Relaxed structures: amorphous In17As14Sn9Se60

A learned potential made each cell by melting and quenching, and DFT then relaxed it at 0 K.

A cell of the glass, with its volume free (As14In16Se59Sn9), relaxed in r2SCAN+rVV10:
98
Lattice="14.0445 0 0 0 14.0445 0 0 0 14.0445" pbc="T T T"
Se 12.699 6.304 0.167
Se 1.417 3.699 0.548
As 12.487 8.669 0.484
Se 12.075 11.701 0.494
Se 4.247 6.323 0.576
In 4.224 3.661 0.82
Sn 10.982 0.053 0.867
Se 0.76 9.037 0.863
Se 9.009 6.535 1.221
In 0.584 11.765 1.207
Se 10.85 2.718 1.531
Se 4.978 11.606 1.596
In 8.587 3.989 1.749
Se 8.839 10.509 2.023
Se 1.506 0.349 2.118
In 4.236 0.017 2.381
Sn 7.076 12.065 2.908
Se 6.843 0.56 3.219
In 1.463 3.627 3.23
In 11.412 11.281 3.252
Se 4.057 3.097 3.433
Se 10.765 13.792 3.365
Sn 5.562 5.646 3.801
Se 11.989 8.701 3.792
Se 3.52 8.96 3.769
As 0.376 9.213 3.844
Se 0.197 11.628 3.8
Se 13.57 2.088 4.122
Se 11.466 5.18 4.059
Se 7.712 3.816 4.225
Se 1.129 6.062 4.373
Se 7.839 7.799 4.517
As 11.469 2.917 4.889
Se 3.604 13.336 4.999
Sn 9.228 5.767 5.229
Sn 4.346 10.89 5.176
Se 6.904 11.357 5.406
Se 10.231 11.041 5.803
In 6.203 0.039 5.937
In 2.866 7.609 6.067
Se 0.545 9.412 6.33
Se 4.829 5.808 6.436
Se 8.983 0.432 6.468
As 0.27 5.1 6.456
In 6.386 7.887 6.746
Sn 11.968 9.402 6.702
Se 1.845 3.308 6.788
Se 5.538 2.419 6.863
Se 11.227 6.913 7.026
Se 13.051 13.685 6.954
Se 11.766 3.339 7.379
Se 4.35 9.543 7.416
Se 8.348 4.897 7.58
In 10.704 12.703 7.917
Se 2.223 14.029 7.977
In 0.107 1.762 8.135
Se 1.259 6.575 8.12
Sn 9.558 2.119 8.273
As 0.476 12.27 8.401
Se 8.209 8.524 8.489
Se 5.491 13.011 8.54
As 9.589 6.606 8.838
Se 12.15 10.577 8.983
As 5.233 2.068 9.194
In 2.226 4.428 9.44
As 6.474 11.249 9.805
Se 8.855 11.698 9.768
Se 10.902 0.647 9.947
Se 4.779 4.308 9.908
Se 7.568 2.258 10.135
Se 2.648 10.778 10.062
Sn 3.375 13.435 10.334
Se 0.462 2.827 10.474
Se 4.637 7.659 10.516
Se 13.961 13.073 10.658
Se 12.133 7.435 10.911
In 8.53 13.961 11.071
As 6.768 8.464 11.16
Se 7.73 6.204 11.424
Se 1.758 6.357 11.668
As 0.947 11.111 11.674
Se 6.225 12.397 11.923
Se 10.296 3.816 11.962
As 13.577 5.743 11.959
As 12.13 9.558 12.195
Se 9.756 9.204 12.418
In 10.151 6.359 12.788
Sn 3.383 8.417 12.796
Se 12.585 0.975 13.096
Se 2.266 12.271 13.335
As 12.027 3.279 13.485
In 8.122 11.053 13.528
Se 6.304 8.996 13.565
Se 8.694 13.755 13.739
Se 4.153 1.18 13.868
In 6.735 6.227 13.904
As 1.688 1.268 13.951
Se 6.804 3.49 14.007

A cell of the glass, with its volume free (As14In18Se61Sn9), relaxed in r2SCAN+rVV10:
102
Lattice="14.4298 0 0 0 14.4298 0 0 0 14.4298" pbc="T T T"
Sn 7.677 9.853 0.14
Se 3.975 0.352 0.309
Se 9.328 11.771 0.47
Se 0.095 0.639 0.674
As 11.261 5.072 0.683
As 3.199 12.589 0.756
Se 7.798 0.754 1.005
Se 9.491 3.504 1.157
Se 2.481 9.078 1.191
Se 10.258 7.151 1.488
In 0.427 10.686 1.511
As 8.178 5.995 1.692
Se 6.69 8.11 1.697
Se 11.109 14.19 1.901
Se 5.037 11.784 2.102
As 8.825 13.415 2.19
In 5.519 0.858 2.4
Se 12.709 4.067 2.374
Se 5.712 3.54 2.625
Se 1.605 12.741 2.595
Se 12.503 10.714 2.662
Se 13.835 7.511 2.888
As 4.09 9.661 2.867
In 11.01 2.161 3.011
In 0.852 1.262 3.092
Se 1.466 4.008 3.231
Se 3.265 0.908 4.183
Se 8.427 5.973 4.191
Se 3.968 6.568 4.183
In 12.424 12.897 4.165
Sn 14.179 5.571 4.424
In 3.742 3.585 4.458
Se 6.501 13.849 4.526
Se 2.545 10.401 4.638
Se 13.254 0.91 4.723
In 7.315 3.639 4.726
In 6.375 7.571 4.832
In 13.334 9.16 4.835
Se 6.593 10.139 4.873
Se 9.56 2.325 5.278
Se 10.049 12.22 5.259
Sn 2.778 8.14 5.848
Se 10.968 8.6 5.938
In 8.701 14.337 5.887
Se 12.365 4.583 5.985
Se 13.802 11.355 6.258
In 5.168 0.591 6.411
Se 5.33 3.22 6.542
Se 0.533 7.119 6.47
In 5.12 10.825 6.893
Se 6.325 6.3 7.102
Se 1.678 2.862 7.183
In 11.372 11.066 7.303
Sn 13.681 3.384 7.818
Se 4.176 13.138 7.906
As 7.925 7.759 7.996
Se 7.598 0.784 8.119
Se 9.624 6.002 8.076
As 11.566 7.438 8.056
Se 3.772 8.918 8.059
Se 7.348 11.098 8.48
Se 12.184 1.584 8.703
Se 3.539 5.72 8.791
As 1.458 10.685 9.122
Se 10.927 12.997 9.072
Se 10.671 9.328 9.296
As 2.349 3.822 9.379
Sn 6.583 13.305 9.506
Se 0.222 5.081 9.551
Se 6.868 4.016 9.805
Se 0.223 12.848 9.831
Se 0.134 8.835 10.017
Se 6.753 7.829 10.094
As 12.454 12.151 10.679
Se 3.065 10.873 10.893
In 5.079 5.641 10.981
In 7.747 10.142 11.028
In 13.108 1.317 11.105
Sn 8.853 5.65 11.132
Se 11.705 6.577 11.241
As 7.536 2.381 11.416
Se 8.46 12.866 11.462
Se 5.073 14.04 11.464
Se 1.237 1.59 11.684
Sn 12.119 9.203 11.723
Se 9.722 3.163 11.83
In 13.721 5.271 12.047
In 1.686 8.742 12.254
Sn 1.57 12.799 12.318
Se 12.201 13.708 12.437
Se 4.121 7.695 12.5
Se 4.062 3.691 12.643
Se 9.205 8.827 12.796
Se 5.799 10.729 12.925
Se 12.773 3.081 13.125
As 6.636 13.098 13.072
Se 6.911 5.637 13.33
Se 0.071 10.653 13.323
As 6.326 3.35 13.486
Se 0.799 6.548 13.696
As 0.654 2.543 13.827
Sn 3.484 5.899 14.398

A cell of the glass, with its volume free (As14In16Se59Sn9), relaxed in r2SCAN+rVV10:
98
Lattice="14.1195 0 0 0 14.1195 0 0 0 14.1195" pbc="T T T"
In 8.018 5.55 0.103
Se 12.519 8.979 0.226
In 0.241 6.868 0.371
Se 8.168 10.173 0.388
As 6.817 12.3 0.998
Se 1.825 4.565 1.091
Se 7.704 3.132 1.189
Se 12.162 5.135 1.217
As 5.229 2.904 1.29
Sn 13.708 2.88 1.599
Se 4.774 11.227 1.568
Se 11.417 1.525 1.673
Se 1.267 0.823 1.788
Se 5.215 0.626 1.897
Se 1.139 11.33 2.194
Se 8.833 6.753 2.401
As 6.621 7.98 2.401
Sn 13.342 9.542 2.553
As 13.792 13.337 2.594
Se 5.323 6.046 2.98
Se 0.371 7.379 3.047
In 7.784 4.579 3.712
Se 11.336 10.543 3.712
Se 8.327 13.56 3.799
As 11.64 1.799 4.066
Se 13.421 3.431 4.155
Sn 6.05 0.588 4.48
Se 6.471 9.109 4.519
Se 5.665 3.179 4.718
Se 9.71 3.089 4.901
Se 3.952 13.396 4.927
Se 0.251 13.442 4.955
Sn 9.19 8.275 5.059
Se 2.336 5.458 5.221
Se 2.856 9.079 5.178
In 4.658 7.117 5.289
Se 11.805 6.668 5.406
In 12.478 11.852 5.643
As 1.124 7.486 5.755
As 8.267 12.502 5.953
Se 8.026 5.998 6.122
In 10.376 4.999 6.824
Se 10.476 13.2 6.801
As 0.627 2.23 6.858
Se 7.038 0.177 7.016
Se 12.499 1.496 7.102
In 4.653 12.708 7.332
Sn 6.415 3.772 7.364
In 11.73 8.178 7.505
Se 5.761 10.371 7.586
Se 3.821 2.552 7.675
Se 5.091 6.225 7.773
Se 9.209 9.205 7.784
Se 13.046 10.399 7.783
Se 2.035 11.862 7.843
Se 0.127 4.348 7.886
In 2.681 5.116 7.931
In 3.324 9.541 7.87
Se 1.538 7.618 8.306
Se 9.939 2.857 8.469
In 10.608 11.312 8.787
Se 1.044 0.941 9.053
Se 11.28 6.284 9.248
Sn 12.642 2.634 9.585
As 3.257 1.607 9.823
Se 7.551 5.749 9.945
Se 8.489 12.729 9.851
Se 4.608 13.712 9.868
As 8.787 3.789 10.344
In 9.381 7.91 10.337
Se 12.083 13.881 10.286
In 2.464 11.866 10.388
Se 6.979 2.341 10.715
Se 3.89 9.587 10.74
Se 3.024 4.992 10.925
As 9.676 0.362 10.98
Se 7.229 9.567 11.031
Se 11.042 9.992 11.085
Se 0.336 10.129 11.074
As 1.946 8.381 11.481
In 5.512 4.342 11.651
Se 13.839 6.099 11.91
In 9.034 11.273 12.149
Se 10.159 3.341 12.356
Sn 13.661 14.012 12.388
Se 1.975 13.235 12.581
Se 13.886 2.494 12.729
Sn 2.204 3.541 12.905
Sn 11.621 5.418 12.866
Se 9.747 7.164 12.975
Se 4.419 2.145 13.156
As 6.161 9.446 13.191
Se 9.293 13.717 13.161
As 5.136 11.759 13.376
Se 5.628 6.095 13.507
In 0.407 10.785 13.666
Se 2.289 8.657 13.866
Se 12.467 12.478 13.915

A cell of the glass, with its volume free (As14In18Se61Sn9), relaxed in r2SCAN+rVV10:
102
Lattice="14.3039 0 0 0 14.3039 0 0 0 14.3039" pbc="T T T"
Se 11.956 8.884 0.598
In 4.413 3.853 0.981
Se 3.035 7.518 1.024
Se 5.728 9.659 1.123
Se 14.159 2.679 1.155
In 5.872 7.08 1.292
Se 6.433 1.93 1.353
Se 10.184 3.241 1.386
Se 2.076 5.379 1.406
As 14.215 12.109 1.398
In 1.984 0.947 1.482
Se 8.727 6.545 1.552
As 13.817 7.81 1.677
Se 1.74 10.668 1.731
Se 4.221 13.583 1.911
Sn 7.828 12.906 2.047
Se 12.561 5.938 2.5
Se 9.269 10.542 2.516
In 7.846 3.977 2.559
Sn 10.688 7.839 2.594
Se 5.526 5.234 3.061
Se 0.437 13.687 3.182
As 5.168 1.062 3.266
Se 3.22 2.483 3.285
Se 9.699 0.054 3.408
As 13.808 9.304 3.718
In 2.736 12.271 3.739
Sn 11.237 11.936 3.928
Se 13.648 2.378 4.433
Se 6.543 12.433 4.451
Se 11.631 8.912 4.761
Se 3.982 10.161 4.78
As 10.518 3.303 4.867
Se 0.845 7.646 4.867
In 8.126 10.377 4.927
Se 8.201 3.627 5.104
Se 7.768 7.885 5.346
As 12.88 0.541 5.718
In 8.495 13.935 5.721
Se 11.27 5.373 5.854
Se 3.157 13.718 6.049
In 13.64 4.242 6.236
Se 4.439 6.614 6.189
Sn 1.955 9.546 6.223
Se 9.893 11.77 6.366
Se 14.192 11.019 6.467
Se 10.737 1.472 6.598
Se 5.036 4.374 6.66
As 2.787 3.207 6.811
Se 1.617 5.299 6.822
Se 6.677 0.981 7.08
Sn 4.98 11.963 7.099
As 6.203 7.929 7.201
In 1.138 12.989 7.539
Se 14.13 0.91 7.707
Se 10.493 8.131 8.339
Se 3.322 9.987 8.369
Se 7.184 6.277 8.631
Se 9.403 3.667 8.732
Se 13.199 3.921 8.799
In 11.172 5.634 8.778
Se 7.462 10.531 9.04
Se 3.158 2.513 9.052
Se 0.161 8.312 9.138
Sn 11.473 1.854 9.31
Se 11.798 11.771 9.274
In 4.855 4.559 9.445
Sn 6.661 0.535 9.582
Se 4.658 13.267 9.939
Se 3.501 6.654 10.058
In 8.486 8.171 10.177
Se 1.214 12.791 10.18
In 12.075 9.134 10.289
In 1.568 10.157 10.492
Se 8.942 0.049 10.595
As 0.323 6.31 10.568
In 9.184 11.737 10.66
In 5.572 10.95 11.026
Se 6.219 2.732 11.054
As 13.18 12.573 11.061
In 8.599 3.874 11.159
Se 12.237 6.429 11.234
Se 0.128 2.091 11.454
Se 6.376 8.483 11.951
Se 10.042 9.637 11.953
Se 8.862 6.191 12.164
Se 13.658 10.499 12.184
Se 10.819 2.888 12.315
As 1.888 3.519 12.263
Se 3.34 10.14 12.366
In 3.738 7.356 12.567
Se 0.953 7.198 12.729
Se 7.239 11.913 12.913
Se 5.556 5.438 13.485
Sn 13.551 1.029 13.608
Se 3.262 2.047 13.561
As 7.514 9.652 13.777
As 0.452 4.821 13.921
Sn 10.944 5.522 13.9
Se 0.974 13.398 13.887
As 9.69 1.607 14.008
Se 11.362 14.139 14.177

A cell of the glass, with its volume free (As14In16Se59Sn9), relaxed in r2SCAN+rVV10:
98
Lattice="14.0798 0 0 0 14.0798 0 0 0 14.0798" pbc="T T T"
In 1.848 4.953 0.002
Se 9.207 6.758 0.086
Se 10.953 5.168 0.231
Se 14.025 7.451 0.296
In 12.429 9.557 0.325
Sn 4.746 7.337 0.43
Se 3.345 9.637 0.478
Se 10.565 13.415 0.477
Se 6.811 11.919 0.687
As 12.086 1.244 0.824
Se 6.411 4.957 0.817
In 7.97 0.342 1.431
In 1.599 1.467 1.381
Se 13.902 3.881 1.529
Se 13.552 11.317 1.905
Se 2.86 13.29 1.893
Se 10.242 9.734 2.045
Se 3.097 6.083 2.17
Sn 4.54 3.709 2.28
Se 9.272 2.607 2.458
In 7.628 10.284 2.516
Se 5.67 1.225 2.677
Se 5.857 8.337 2.818
Sn 11.218 12.195 2.815
In 7.208 6.09 3.036
Se 12.732 0.444 3.061
As 0.735 4.624 3.574
Se 8.657 12.82 3.572
Se 2.279 2.706 3.781
Se 2.49 10.55 3.822
As 1.746 12.9 3.911
Se 13.067 7.77 4.169
In 11.246 2.135 4.407
In 7.341 2.341 4.372
In 13.995 10.194 4.426
Se 9.341 6.402 4.545
Se 5.763 4.493 4.622
In 10.764 9.021 4.738
Se 12.851 4.206 5.012
As 5.14 12.567 5.219
Se 11.823 11.52 5.258
Se 8.26 9.799 5.369
Se 3.139 13.837 5.636
Se 2.876 7.192 5.725
As 7.836 7.524 6.1
Se 9.286 2.087 6.174
In 2.935 9.77 6.312
Sn 8.96 13.416 6.334
Se 6.4 0.182 6.365
Se 12.712 0.69 6.492
Sn 0.508 2.573 6.649
Sn 13.625 7.455 6.921
Se 5.073 10.978 7.053
Se 0.48 10.029 7.218
Se 11.173 8.815 7.488
Se 7.565 4.325 7.906
Se 3.401 4.452 8.04
As 9.506 7.142 7.963
As 2.683 6.793 8.057
Sn 11.611 1.529 8.816
Se 13.427 3.861 8.804
Se 4.828 7.819 8.826
As 1.021 0.716 9.038
Sn 5.554 5.438 8.996
Se 2.741 13.094 8.999
Se 9.089 14.003 9.266
Se 5.565 1.826 9.455
Se 8.138 8.325 9.546
As 8.733 11.602 9.655
As 7.56 2.982 9.963
Se 13.218 13.772 10.041
As 1.214 4.208 10.277
Se 13.979 7.642 10.443
Se 6.396 11.624 10.41
Se 10.44 5.169 10.73
As 12.553 9.62 10.698
Se 2.107 2.015 10.764
Se 3.207 10.101 10.757
As 2.211 12.261 11.176
In 5.851 14.047 11.225
Se 6.383 4.731 11.374
In 8.319 6.696 11.579
Se 9.891 11.591 11.728
In 9.572 0.083 11.935
Se 11.348 2.019 12.053
Se 13.938 4.137 12.33
Se 10.94 8.588 12.288
Sn 12.568 6.404 12.361
Se 3.232 6.461 12.375
Se 13.769 10.793 12.414
As 9.8 3.734 12.563
In 1.701 8.752 12.592
Se 3.879 13.21 12.733
Se 7.433 1.221 12.947
In 5.2 10.733 12.898
Se 6.649 8.417 13.046
Se 13.986 0.478 13.733
Se 3.434 2.809 14.069

A cell of the glass, with its volume free (As14In18Se61Sn9), relaxed in r2SCAN+rVV10:
102
Lattice="14.2055 0 0 0 14.2055 0 0 0 14.2055" pbc="T T T"
As 12.502 12.803 0.053
Se 6.659 1.042 0.546
Se 3.04 1.79 0.564
Se 13.359 2.656 0.645
Se 5.583 4.49 0.903
Se 2.005 5.649 0.95
Se 0.9 9.261 0.994
As 13.394 7.44 1.521
In 10.888 1.963 1.729
Se 9.467 4.165 1.746
Se 11.34 8.558 1.849
In 5.658 10.068 1.769
In 4.691 0.038 2.207
As 8.417 13.036 2.205
Se 2.609 12.523 2.324
Sn 3.391 3.844 2.428
Se 13.062 13.141 2.373
As 0.924 0.175 2.532
In 7.151 2.84 2.561
As 13.597 4.149 2.568
Se 7.629 8.416 2.702
In 2.221 7.429 2.939
Se 6.359 12.36 3.295
Se 8.889 0.821 3.447
Se 10.065 11.616 3.506
Se 3.954 9.358 3.643
Se 1.234 3.282 3.805
Se 13.987 7.451 3.832
Se 4.826 2.02 3.911
Se 12.213 2.662 3.967
In 5.757 7.276 4.237
In 9.961 4.239 4.415
Se 3.712 5.684 4.38
Se 7.27 4.737 4.483
Se 0.947 0.19 4.943
In 8.519 9.435 4.923
In 2.408 12.08 4.982
Se 0.234 10.628 5.243
Se 10.614 12.919 5.426
Se 11.416 5.912 5.802
Se 10.911 9.302 6.017
In 13.335 12.852 6.245
Se 4.413 13.105 6.231
Se 9.246 2.303 6.267
Se 7.219 7.446 6.445
Se 7.154 11.088 6.405
Se 1.123 7.04 6.75
Se 4.001 9.399 7.111
Se 12.633 1.164 7.222
Sn 7.252 4.056 7.163
As 10.271 11.174 7.366
In 13.939 9.228 7.542
Se 1.724 3.015 7.619
As 10.169 6.871 7.597
As 6.27 9.311 7.802
Se 4.507 5.607 7.983
As 10.842 2.564 8.081
As 3.368 14.072 8.131
Sn 14.099 4.994 8.175
Se 1.186 13.106 8.334
Se 5.926 1.862 8.36
Se 12.447 11.413 8.42
Sn 2.787 7.672 8.74
Se 12.168 7.461 8.97
Se 9.401 5.006 9.07
In 0.238 1.307 9.269
In 3.794 3.23 9.279
Se 9.613 0.948 9.429
As 6.058 6.281 9.735
Se 1.252 9.635 9.673
As 6.621 13.031 9.748
Se 4.215 12.511 9.935
Sn 10.479 9.339 10.073
Se 1.408 5.902 10.344
Se 7.438 10.85 10.435
In 7.507 2.366 10.547
Se 4.644 8.068 10.629
Se 12.796 3.323 10.68
Se 2.275 1.84 11.039
Se 12.895 13.826 10.996
Se 5.571 4.379 11.196
In 10.725 5.284 11.365
In 14.112 7.963 11.43
In 11.055 1.487 11.646
Se 7.039 0.028 11.757
Se 9.205 7.542 11.754
Se 12.305 9.965 11.945
Sn 3.631 14.003 12.277
Se 9.222 3.332 12.462
Sn 0.318 4.119 12.75
Se 1.515 12.421 12.787
Se 12.652 6.202 12.945
Sn 6.785 10.265 12.864
Sn 3.746 6.628 12.996
As 14.186 14.198 13.006
Se 1.884 8.827 13.099
In 10.545 8.848 13.619
As 5.072 2.549 13.701
Se 6.028 8.009 13.937
Se 4.902 11.6 13.934
Se 10.573 0.108 14.022
Se 8.88 10.826 14.185
